Relaxed point defects in ZnMo2O4 (Fd-3m)

Each is one defect in a periodic cell, named by the atoms that it adds and removes. Nearby atoms may have rearranged, and its site needn't be the most stable one. Unless it was free, the lattice is the bulk crystal's, which may come from another functional.

One Mo vacancy (Mo31O64Zn16, net moment 2 μB), relaxed in r2SCAN+U:
111
Lattice="0 -8.7236 -8.7236 0 -8.7236 8.7236 -8.8423 8.7236 0" pbc="T T T"
O -2.256 -6.566 -6.591
O -6.718 -2.182 -6.584
O -0.083 -8.791 -6.527
Mo -2.219 -8.704 -6.517
Mo -4.407 -6.569 -6.503
O -4.48 -4.422 -6.519
Mo -6.622 -4.327 -6.508
Zn -1.052 -5.473 -5.441
Zn -5.54 -1.045 -5.45
O -0.146 -10.848 -4.377
O -2.153 -8.848 -4.378
Mo -0.031 -8.715 -4.392
O -4.484 -6.476 -4.366
O -6.556 -4.416 -4.366
Mo -4.413 -4.33 -4.385
Mo -2.225 -2.22 -4.394
O -2.26 -4.365 -4.304
O -4.374 -2.185 -4.304
O -6.734 0.178 -4.322
O -8.629 2.132 -4.333
Zn -3.314 -7.654 -3.263
Zn -7.78 -3.284 -3.265
O -2.29 -10.927 -2.255
O -8.773 0.012 -2.251
O -6.642 2.201 -2.27
O -4.51 -8.758 -2.158
Mo -6.639 -8.695 -2.155
O -6.718 -6.555 -2.23
O -2.09 -6.507 -2.178
Mo -2.197 -4.359 -2.151
O -0.058 -4.437 -2.168
O -4.341 -4.347 -2.237
Mo -4.441 -2.21 -2.156
O -2.301 -2.221 -2.244
O -6.589 -2.099 -2.171
O -4.509 -0.073 -2.151
Mo -6.641 0.056 -2.16
Mo -8.788 2.145 -2.182
O -0.099 -13.146 -2.144
Zn -1.113 -9.828 -1.101
Zn -5.514 -5.468 -1.094
Zn -1.116 -1.099 -1.099
Zn -5.479 3.316 -1.06
O -2.12 -13.156 -0.058
O -0.064 -15.203 -0.013
O -4.506 -10.838 -0.009
O -6.562 -8.775 -0.015
Mo -4.419 -8.7 -0.031
Mo -2.199 -6.577 -0.036
O -0.059 -6.487 -0.047
O -2.146 -4.428 -0.011
Mo -8.832 -4.336 -0.02
Mo -6.634 -2.206 -0.033
O -4.502 -2.133 -0.02
O -6.566 -0.069 -0.031
Mo -4.424 0.015 -0.02
Mo -8.841 4.387 -0.028
Mo -6.634 6.52 -0.021
O -2.277 -8.712 0.055
O -4.332 -6.557 0.056
O -6.687 -4.351 0.113
O -8.766 -2.199 0.06
O -2.287 0.012 0.064
O -4.34 2.139 0.086
O -6.717 4.387 0.082
O -8.779 6.523 0.063
Zn -3.313 -12.011 1.05
Zn -7.743 -7.641 1.097
Zn -3.347 -3.298 1.113
Zn -7.73 1.099 1.093
O -4.341 -8.694 2.122
O -2.274 -6.565 2.114
O -4.654 -4.453 2.081
O -8.696 -4.352 2.131
O -6.68 -2.233 2.133
O -4.352 0.016 2.124
O -8.753 4.381 2.108
O -2.128 -10.856 2.191
O -0.066 -8.791 2.192
Mo -2.208 -8.705 2.203
Mo -4.409 -6.553 2.209
O -6.548 -6.47 2.216
Mo -6.564 -4.342 2.219
Mo -8.837 -2.208 2.204
Mo -0.014 -2.213 2.204
O -2.166 -2.143 2.219
O -6.548 2.245 2.207
Zn -1.097 -5.448 3.258
Zn -5.487 -1.12 3.303
O -6.78 -4.475 4.211
O -0.089 -10.85 4.335
O -2.14 -8.801 4.34
Mo -0.004 -8.705 4.332
O -4.573 -6.693 4.321
Mo -6.476 -6.446 4.345
Mo -2.292 -2.287 4.336
Mo -6.628 2.154 4.346
O -2.101 -4.21 4.372
O -4.207 -2.083 4.45
O -6.702 0.01 4.418
O -8.769 2.154 4.421
Zn -3.311 -7.658 5.47
Zn -7.742 -3.258 5.456
Mo -2.297 -4.336 6.5
O -8.783 0.019 6.477
Mo -0.02 -6.561 6.57
O -2.16 -6.491 6.553
O -4.356 -4.286 6.633
Mo -4.435 -2.232 6.558
O -6.582 -2.121 6.561
Mo -2.206 -6.57 8.694
